Relaxed structures: P42/mnm MgF2(100) on P42/mnm GeO2(110)

5 cells of MgF2(100) on 4 of GeO2(110), with [011] along [001]; the film is strained by +4.7% and −1.5% in the plane and −1.7% along its normal. The learned potential PET-MAD placed the film on the substrate, for up to three pairs of terminations. DFT then relaxed up to 6 Å on each side of the interface, with the rest of the substrate held and the rest of the film rigid, and the same atoms of each slab alone.

The interface (80 F, 48 Ge, 40 Mg and 96 O atoms), relaxed in r2SCAN+rVV10:
264
Lattice="-5.7505 0 0 -2.8753 -12.4438 0 0 0 50.4" pbc="T T F"
O -5.753 -12.441 6.857
O -2.878 -12.441 6.857
O -5.753 -6.219 6.857
O -2.878 -6.219 6.857
O -7.19 -8.185 7.946
O -4.315 -8.185 7.946
Ge -4.315 -6.224 7.932
Ge -1.44 -6.224 7.932
O -4.315 -1.963 7.946
O -1.44 -1.963 7.946
Ge -4.315 -0.002 7.932
Ge -1.44 -0.002 7.932
O -7.189 -10.487 7.955
O -4.314 -10.487 7.955
O -4.314 -4.265 7.955
O -1.438 -4.265 7.955
Ge -5.752 -9.335 8.242
Ge -2.877 -9.335 8.242
Ge -5.752 -3.113 8.242
Ge -2.877 -3.113 8.242
O -5.75 -6.227 9.297
O -2.875 -6.227 9.297
O -5.75 -0.005 9.297
O -2.875 -0.005 9.297
O -5.751 -9.333 10.039
O -2.876 -9.333 10.039
O -5.751 -3.111 10.039
O -2.876 -3.111 10.039
O -7.189 -11.221 11.223
O -4.313 -11.221 11.223
O -7.188 -7.447 11.228
O -4.313 -7.447 11.228
Ge -5.751 -6.223 11.17
Ge -2.876 -6.223 11.17
O -4.313 -4.999 11.223
O -1.438 -4.999 11.223
O -4.313 -1.225 11.228
O -1.438 -1.225 11.228
Ge -2.876 -0.001 11.17
Ge 0 -0.001 11.17
Ge -7.188 -9.334 11.278
Ge -4.313 -9.334 11.278
Ge -4.313 -3.112 11.278
Ge -1.438 -3.112 11.278
O -5.75 -9.333 12.435
O -2.875 -9.333 12.435
O -5.75 -3.111 12.435
O -2.875 -3.111 12.435
O -5.75 -6.222 13.126
O -2.875 -6.222 13.126
O -2.875 0 13.126
O 0 0 13.126
O -7.188 -10.543 14.336
O -4.313 -10.543 14.336
Ge -5.75 -9.333 14.336
Ge -2.875 -9.333 14.336
O -7.188 -8.123 14.336
O -4.313 -8.123 14.336
Ge -4.313 -6.222 14.336
Ge -1.438 -6.222 14.336
O -4.313 -4.321 14.336
O -1.438 -4.321 14.336
Ge -5.75 -3.111 14.336
Ge -2.875 -3.111 14.336
O -4.313 -1.901 14.336
O -1.438 -1.901 14.336
Ge -4.313 0 14.336
Ge -1.438 0 14.336
O -5.75 -6.222 15.546
O -2.875 -6.222 15.546
O -2.875 0 15.546
O 0 0 15.546
O -5.75 -9.333 16.237
O -2.875 -9.333 16.237
O -5.75 -3.111 16.237
O -2.875 -3.111 16.237
O -7.188 -11.234 17.447
O -4.313 -11.234 17.447
Ge -7.188 -9.333 17.447
Ge -4.313 -9.333 17.447
O -7.188 -7.432 17.447
O -4.313 -7.432 17.447
Ge -5.75 -6.222 17.447
Ge -2.875 -6.222 17.447
O -4.313 -5.012 17.447
O -1.438 -5.012 17.447
Ge -4.313 -3.111 17.447
Ge -1.438 -3.111 17.447
O -4.313 -1.21 17.447
O -1.438 -1.21 17.447
Ge -2.875 0 17.447
Ge 0 0 17.447
O -5.75 -9.333 18.657
O -2.875 -9.333 18.657
O -5.75 -3.111 18.657
O -2.875 -3.111 18.657
O -5.75 -6.222 19.348
O -2.875 -6.222 19.348
O -2.875 0 19.348
O 0 0 19.348
O -7.193 -8.115 20.547
O -4.315 -8.114 20.537
Ge -4.319 -6.222 20.53
Ge -1.439 -6.22 20.535
O -4.314 -1.901 20.549
O -1.43 -1.905 20.547
Ge -4.318 -0.002 20.544
Ge -1.425 -0.005 20.543
O -7.186 -10.542 20.558
O -4.317 -10.545 20.562
Ge -5.75 -9.325 20.565
Ge -2.881 -9.331 20.577
O -4.314 -4.323 20.568
O -1.438 -4.324 20.575
Ge -5.747 -3.107 20.593
Ge -2.875 -3.105 20.579
O -2.89 -6.232 21.742
O -2.865 -0.042 21.739
O -5.752 -6.219 21.759
O -5.742 -0.023 21.767
O -5.749 -9.265 22.449
O -2.911 -9.297 22.463
O -5.728 -3.082 22.5
O -2.874 -3.078 22.473
O -7.147 -11.202 23.513
Ge -5.726 -12.416 23.57
O -4.313 -11.203 23.604
Ge -7.207 -9.3 23.644
Ge -5.775 -6.213 23.62
Ge -2.896 -6.235 23.577
Ge -8.597 -12.374 23.685
O -7.222 -7.407 23.683
O -4.342 -7.429 23.713
O -4.292 -5.046 23.743
O -1.479 -5.039 23.685
Ge -1.428 -3.102 23.731
Ge -4.367 -9.336 23.761
Ge -4.269 -3.092 23.788
O -4.296 -1.153 23.816
O -1.403 -1.144 23.758
O -5.871 -9.398 24.929
O -2.874 -9.263 24.909
O -5.723 -3.293 24.911
O -2.822 -3.089 24.942
F -5.717 -12.142 25.519
F -8.413 -11.889 25.479
F -5.835 -6.28 25.474
F -3.011 -6.391 25.715
F -0.774 -1.377 26.318
Mg -6.972 -10.822 26.383
Mg -2.89 -8.207 26.579
Mg -4.579 -5.77 26.767
Mg -6.407 -3.153 26.752
Mg -2.408 -0.864 26.979
F -2.67 -9.93 27.529
F -4.482 -7.556 27.534
F -6.183 -4.914 27.587
F -2.315 -2.643 27.74
F -4.014 0.001 27.657
F -5.634 -10.015 27.859
F -7.343 -7.469 27.888
F -3.37 -5.027 28.06
F -5.055 -2.581 28.088
F -4.099 -12.437 28.253
Mg -4.015 -10.672 28.928
Mg -5.797 -8.309 28.862
Mg -1.709 -5.765 28.923
Mg -5.258 -0.775 28.936
Mg -3.503 -3.305 29.072
F -4.157 -8.956 29.821
F -5.834 -6.528 29.786
F -8.173 -11.458 29.867
F -1.848 -4.069 29.907
F -3.596 -1.517 29.889
F -5.29 -11.431 30.344
F -7.04 -8.99 30.263
F -2.98 -6.516 30.288
F -0.705 -1.554 30.316
F -4.741 -4.04 30.351
Mg -6.936 -10.743 31.225
Mg -2.911 -8.255 31.225
Mg -4.636 -5.766 31.225
Mg -6.361 -3.277 31.225
Mg -2.336 -0.788 31.225
F -2.833 -10.013 32.111
F -4.558 -7.524 32.111
F -6.283 -5.035 32.111
F -2.258 -2.547 32.111
F -3.983 -0.058 32.111
F -5.707 -10.013 32.59
F -7.432 -7.525 32.59
F -3.406 -5.036 32.59
F -5.132 -2.547 32.59
F -1.106 -0.058 32.59
Mg -4.06 -10.745 33.478
Mg -5.785 -8.256 33.478
Mg -1.76 -5.767 33.478
Mg -3.485 -3.279 33.478
Mg -5.21 -0.79 33.478
F -8.162 -11.476 34.363
F -4.137 -8.987 34.363
F -5.862 -6.498 34.363
F -1.837 -4.009 34.363
F -3.562 -1.52 34.363
F -5.289 -11.475 34.846
F -7.014 -8.986 34.846
F -2.989 -6.497 34.846
F -4.714 -4.008 34.846
F -0.688 -1.52 34.846
Mg -6.936 -10.743 35.732
Mg -2.911 -8.255 35.732
Mg -4.636 -5.766 35.732
Mg -6.361 -3.277 35.732
Mg -2.336 -0.788 35.732
F -2.833 -10.013 36.618
F -4.558 -7.524 36.618
F -6.283 -5.035 36.618
F -2.258 -2.547 36.618
F -3.983 -0.058 36.618
F -5.707 -10.013 37.098
F -7.432 -7.525 37.098
F -3.406 -5.036 37.098
F -5.132 -2.547 37.098
F -1.106 -0.058 37.098
Mg -4.06 -10.745 37.985
Mg -5.785 -8.256 37.985
Mg -1.76 -5.767 37.985
Mg -3.485 -3.279 37.985
Mg -5.21 -0.79 37.985
F -8.165 -11.48 38.882
F -4.14 -8.991 38.882
F -5.865 -6.503 38.882
F -1.839 -4.014 38.882
F -3.564 -1.525 38.882
F -5.287 -11.477 39.366
F -7.012 -8.988 39.366
F -2.986 -6.499 39.366
F -4.712 -4.011 39.366
F -0.686 -1.522 39.366
Mg -6.935 -10.746 40.257
Mg -2.909 -8.257 40.257
Mg -4.635 -5.769 40.257
Mg -6.36 -3.28 40.257
Mg -2.334 -0.791 40.257
F -2.842 -10.023 41.146
F -4.567 -7.534 41.146
F -6.292 -5.045 41.146
F -2.267 -2.556 41.146
F -3.992 -0.068 41.146
F -5.788 -10.056 41.705
F -1.763 -7.567 41.705
F -3.488 -5.078 41.705
F -5.213 -2.589 41.705
F -1.188 -0.101 41.705
Mg -4.015 -10.702 42.55
Mg -5.741 -8.213 42.55
Mg -1.715 -5.725 42.55
Mg -3.44 -3.236 42.55
Mg -5.165 -0.747 42.55
F -8.428 -11.623 43.541
F -4.403 -9.135 43.541
F -6.128 -6.646 43.541
F -2.103 -4.157 43.541
F -3.828 -1.668 43.541

The strained slab of P42/mnm MgF2(100) alone (80 F and 40 Mg atoms), relaxed in r2SCAN+rVV10:
120
Lattice="-5.7505 0 0 -2.8753 -12.4438 0 0 0 32" pbc="T T F"
F -5.529 -11.614 7.088
F -7.254 -9.125 7.088
F -3.229 -6.637 7.087
F -4.954 -4.147 7.087
F -0.929 -1.659 7.087
Mg -6.88 -10.702 8.059
Mg -2.855 -8.213 8.058
Mg -4.58 -5.725 8.059
Mg -6.305 -3.236 8.059
Mg -2.28 -0.747 8.059
F -2.903 -10.052 8.905
F -4.628 -7.563 8.906
F -6.353 -5.074 8.906
F -2.328 -2.586 8.905
F -4.053 -0.097 8.906
F -5.714 -10.022 9.469
F -7.439 -7.534 9.47
F -3.414 -5.045 9.469
F -5.138 -2.556 9.469
F -1.113 -0.067 9.47
Mg -4.054 -10.743 10.345
Mg -5.779 -8.254 10.345
Mg -1.754 -5.766 10.345
Mg -3.479 -3.277 10.345
Mg -5.204 -0.788 10.345
F -8.156 -11.473 11.239
F -4.13 -8.984 11.239
F -5.856 -6.496 11.239
F -1.83 -4.008 11.239
F -3.556 -1.518 11.238
F -5.283 -11.476 11.724
F -7.009 -8.987 11.724
F -2.983 -6.498 11.724
F -4.708 -4.01 11.724
F -0.683 -1.521 11.724
Mg -6.928 -10.741 12.621
Mg -2.902 -8.252 12.621
Mg -4.628 -5.763 12.621
Mg -6.353 -3.275 12.621
Mg -2.327 -0.786 12.621
F -2.825 -10.01 13.507
F -4.55 -7.522 13.507
F -6.275 -5.033 13.507
F -2.249 -2.544 13.507
F -3.975 -0.055 13.507
F -5.698 -10.011 13.986
F -7.424 -7.522 13.986
F -3.398 -5.033 13.986
F -5.123 -2.545 13.986
F -1.098 -0.056 13.986
Mg -4.052 -10.742 14.874
Mg -5.777 -8.254 14.874
Mg -1.752 -5.765 14.874
Mg -3.477 -3.276 14.874
Mg -5.202 -0.787 14.874
F -8.154 -11.473 15.759
F -4.128 -8.984 15.759
F -5.854 -6.495 15.759
F -1.828 -4.007 15.759
F -3.553 -1.518 15.759
F -5.28 -11.472 16.242
F -7.006 -8.983 16.242
F -2.98 -6.495 16.242
F -4.705 -4.006 16.242
F -0.68 -1.517 16.242
Mg -6.928 -10.741 17.129
Mg -2.902 -8.252 17.129
Mg -4.628 -5.763 17.129
Mg -6.353 -3.275 17.129
Mg -2.327 -0.786 17.129
F -2.825 -10.01 18.015
F -4.55 -7.522 18.015
F -6.275 -5.033 18.015
F -2.249 -2.544 18.015
F -3.975 -0.055 18.015
F -5.698 -10.011 18.494
F -7.424 -7.522 18.494
F -3.398 -5.033 18.494
F -5.123 -2.545 18.494
F -1.098 -0.056 18.494
Mg -4.052 -10.742 19.381
Mg -5.777 -8.254 19.381
Mg -1.752 -5.765 19.381
Mg -3.477 -3.276 19.381
Mg -5.202 -0.787 19.381
F -8.157 -11.477 20.278
F -4.131 -8.989 20.278
F -5.856 -6.5 20.278
F -1.831 -4.011 20.278
F -3.556 -1.522 20.278
F -5.278 -11.474 20.762
F -7.004 -8.986 20.762
F -2.978 -6.497 20.762
F -4.703 -4.008 20.762
F -0.678 -1.519 20.762
Mg -6.926 -10.743 21.653
Mg -2.901 -8.255 21.653
Mg -4.626 -5.766 21.653
Mg -6.351 -3.277 21.653
Mg -2.326 -0.788 21.653
F -2.834 -10.02 22.543
F -4.559 -7.531 22.543
F -6.284 -5.042 22.543
F -2.259 -2.554 22.543
F -3.984 -0.065 22.543
F -5.78 -10.053 23.101
F -1.755 -7.564 23.101
F -3.48 -5.075 23.101
F -5.205 -2.587 23.101
F -1.18 -0.098 23.101
Mg -4.007 -10.7 23.946
Mg -5.732 -8.211 23.946
Mg -1.707 -5.722 23.946
Mg -3.432 -3.233 23.946
Mg -5.157 -0.745 23.946
F -8.42 -11.621 24.938
F -4.395 -9.132 24.938
F -6.12 -6.643 24.938
F -2.095 -4.155 24.938
F -3.82 -1.666 24.938
